Relaxed surfaces of ZnZrN2 (P3m1)

Miller indices refer to the conventional cell with roughly a = 3.3 Å, c = 5.3 Å. A slab's termination, or an adsorbate's site, needn't be the most stable one. Unless it was free, the lattice is the bulk crystal's, which may come from another functional.

A (10-12) slab (14 N, 7 Zn and 7 Zr atoms), relaxed in r2SCAN+rVV10 with the first 12 atoms held:
28
Lattice="3.2718 0 0 0 7.7325 0 0 0 27.081" pbc="T T F"
Zn 0 3.585 11.356
N 1.636 4.955 11.443
Zr 0 6.572 11.796
N 1.636 0.197 11.87
Zn 1.636 1.509 13.283
N 0 2.878 13.37
Zr 1.636 4.496 13.724
N 0 5.853 13.798
Zn 0 7.165 15.211
N 1.636 0.802 15.298
Zr 0 2.419 15.652
N 1.636 3.776 15.725
Zn 0 0.171 7.628
N 1.636 1.296 7.609
Zr 0 3.063 7.953
N 1.636 4.279 7.997
Zn 1.636 5.657 9.328
N 0 7.031 9.519
Zr 1.636 0.948 9.893
N 0 2.308 9.921
Zn 1.636 5.127 17.083
N 0 6.474 17.259
Zr 1.636 0.407 17.689
N 0 1.74 17.685
Zn 0 3.253 18.838
N 1.636 4.39 19.109
Zr 0 6.008 19.35
N 1.636 7.27 19.552

A (11-20) slab (14 N, 7 Zn and 7 Zr atoms), relaxed in r2SCAN+rVV10:
28
Lattice="5.261 0 0 0 5.6668 0 0 0 24.8153" pbc="T T F"
Zn 4.875 0.752 7.361
N 3.317 5.458 7.426
N 0.98 1.973 7.616
Zr 2.213 3.726 7.673
Zr 2.342 0.837 8.999
N 3.352 2.765 9.056
N 1.122 4.636 9.179
Zn 0.016 2.852 9.253
N 3.41 5.614 10.742
N 1.063 1.825 10.792
Zr 2.479 3.721 10.798
Zn 0.072 5.653 10.803
Zr 2.452 0.878 12.408
Zn 0.115 2.759 12.408
N 3.449 2.761 12.408
N 1.113 4.65 12.408
N 1.063 1.825 14.023
Zr 2.479 3.721 14.017
Zn 0.072 5.653 14.012
N 3.41 5.614 14.073
Zn 0.016 2.852 15.562
N 1.122 4.636 15.637
Zr 2.342 0.837 15.816
N 3.352 2.765 15.759
Zr 2.213 3.726 17.142
N 0.98 1.973 17.199
N 3.317 5.458 17.389
Zn 4.875 0.752 17.454

A (10-11) slab (12 N, 6 Zn and 6 Zr atoms), relaxed in r2SCAN+rVV10 with the first 8 atoms held:
24
Lattice="3.2718 0 0 1.6359 5.9755 0 0 0 28.3877" pbc="T T F"
N 3.272 0.254 12.489
Zr 3.272 4.922 12.858
N 1.636 3.277 13.044
Zn 3.272 1.953 13.404
N 3.272 4.886 14.984
Zr 1.636 3.578 15.352
N 3.272 1.933 15.539
Zn 1.636 0.609 15.898
N 3.272 2.865 7.489
Zr 1.636 1.691 7.868
Zn 3.272 4.702 7.857
N 1.636 5.937 8.058
N 1.636 1.539 9.97
Zr 3.272 0.171 10.253
N 3.272 4.574 10.685
Zn 1.636 3.275 10.774
N 1.636 3.486 17.569
Zr 3.272 2.222 17.789
N 1.636 0.545 18.105
Zn 1.636 5.214 18.33
N 3.272 2.1 20.097
Zr 1.636 0.741 20.201
N 1.637 5.169 20.489
Zn 3.273 3.941 20.571

A (10-13) slab (14 N, 7 Zn and 7 Zr atoms), relaxed in r2SCAN+rVV10 with the first 10 atoms held:
28
Lattice="3.2718 0 0 1.6359 9.9966 0 0 0 25.2893" pbc="T T F"
N 3.272 6.51 10.832
Zr 1.636 8.028 11.491
N 3.272 9.346 11.825
Zn 3.272 2.773 11.973
N 1.636 4.1 12.323
Zr 3.272 5.619 12.982
N 1.636 6.936 13.316
Zn 1.636 0.364 13.465
N 3.272 1.691 13.814
Zr 1.636 3.21 14.473
Zn 3.272 0.184 7.644
N 1.636 1.273 7.842
Zr 3.272 2.943 8.509
N 1.636 4.123 8.789
Zn 3.272 7.633 9.171
N 1.636 8.837 9.192
Zr 1.636 0.518 10.061
N 3.272 1.789 10.289
Zn 1.636 5.094 10.466
N 3.272 4.578 14.748
Zn 1.636 8.046 14.917
N 3.272 9.297 15.274
Zr 3.272 0.955 16.137
N 1.636 2.201 16.239
Zn 3.272 5.807 16.228
N 1.636 6.869 16.687
Zr 3.272 8.444 17.254
N 1.636 9.605 17.714

A (10-11) slab (48 N, 24 Zn and 24 Zr atoms), relaxed in r2SCAN+rVV10 with the first 44 atoms held:
96
Lattice="6.1953 0 0 2.7397 12.6226 0 0 0 29.9678" pbc="T T F"
Zr 0.28 0.077 11.943
Zr 5.611 3.232 11.943
Zr 4.747 6.388 11.943
Zr 3.883 9.543 11.943
N 4.457 1.22 12.13
N 3.593 4.376 12.13
N 2.729 7.531 12.13
N 8.06 10.687 12.13
Zn 2.747 2.448 12.489
Zn 1.883 5.604 12.489
Zn 7.215 8.759 12.489
Zn 6.351 11.915 12.489
N 0.245 0.067 14.069
N 5.577 3.223 14.069
N 4.713 6.378 14.069
N 3.849 9.534 14.069
Zr 4.747 1.3 14.438
Zr 3.883 4.455 14.438
Zr 3.019 7.611 14.438
Zr 8.351 10.767 14.438
N 2.729 2.443 14.624
N 1.865 5.599 14.624
N 7.196 8.754 14.624
N 6.332 11.91 14.624
Zn 1.883 0.516 14.984
Zn 1.019 3.671 14.984
Zn 6.351 6.827 14.984
Zn 5.487 9.982 14.984
N 4.713 1.29 16.564
N 3.849 4.446 16.564
N 2.985 7.602 16.564
N 8.317 10.757 16.564
Zr 3.019 2.523 16.932
Zr 2.155 5.678 16.932
Zr 7.487 8.834 16.932
Zr 6.623 11.99 16.932
N 1.865 0.511 17.119
N 1.001 3.666 17.119
N 6.332 6.822 17.119
N 5.468 9.977 17.119
Zn 6.351 1.739 17.479
Zn 5.487 4.894 17.479
Zn 4.623 8.05 17.479
Zn 3.759 11.206 17.479
N 2.763 0.76 8.92
Zn 7.185 12.459 9.042
Zn 3.763 2.39 9.103
N 7.305 7.088 9.112
N 6.437 10.37 9.133
N 2.043 3.796 9.185
Zr 1.004 1.987 9.449
Zr 6.619 5.193 9.504
Zr 5.739 8.341 9.512
Zr 4.664 11.425 9.468
N 5.392 3.259 9.591
N 4.58 6.408 9.701
Zn 2.855 7.567 9.677
N 3.687 9.454 9.701
N 2.778 12.556 9.658
Zn 3.543 4.769 9.856
Zn 8.133 10.327 9.985
N 1.109 1.995 11.534
N 6.467 5.149 11.585
N 5.604 8.324 11.602
N 4.72 11.476 11.556
N 2.985 2.505 19.084
N 2.114 5.651 19.09
N 7.417 8.849 19.085
N 6.568 11.967 19.094
Zr 2.188 0.597 19.423
Zr 1.321 3.762 19.417
Zr 5.756 10.043 19.439
Zr 6.665 6.927 19.519
N 6.329 1.723 19.649
N 5.502 4.871 19.646
N 3.736 11.215 19.64
N 4.544 8.032 19.651
Zn 4.625 2.982 19.929
Zn 3.754 6.065 19.943
Zn 2.857 9.255 19.945
Zn 8.224 12.411 19.913
N 2.077 0.592 21.613
N 1.257 3.671 21.614
N 6.437 6.895 21.554
N 5.651 10.025 21.619
Zr 6.494 1.788 21.76
Zr 5.717 5.023 21.795
Zr 4.58 7.996 21.785
Zr 3.908 11.227 21.772
N 3.838 5.998 22.04
N 2.917 9.373 22.023
N 8.191 12.412 22.045
Zn 3.852 1.02 22.114
N 4.607 2.903 22.053
Zn 3.014 4.215 22.12
Zn 7.443 10.384 22.102
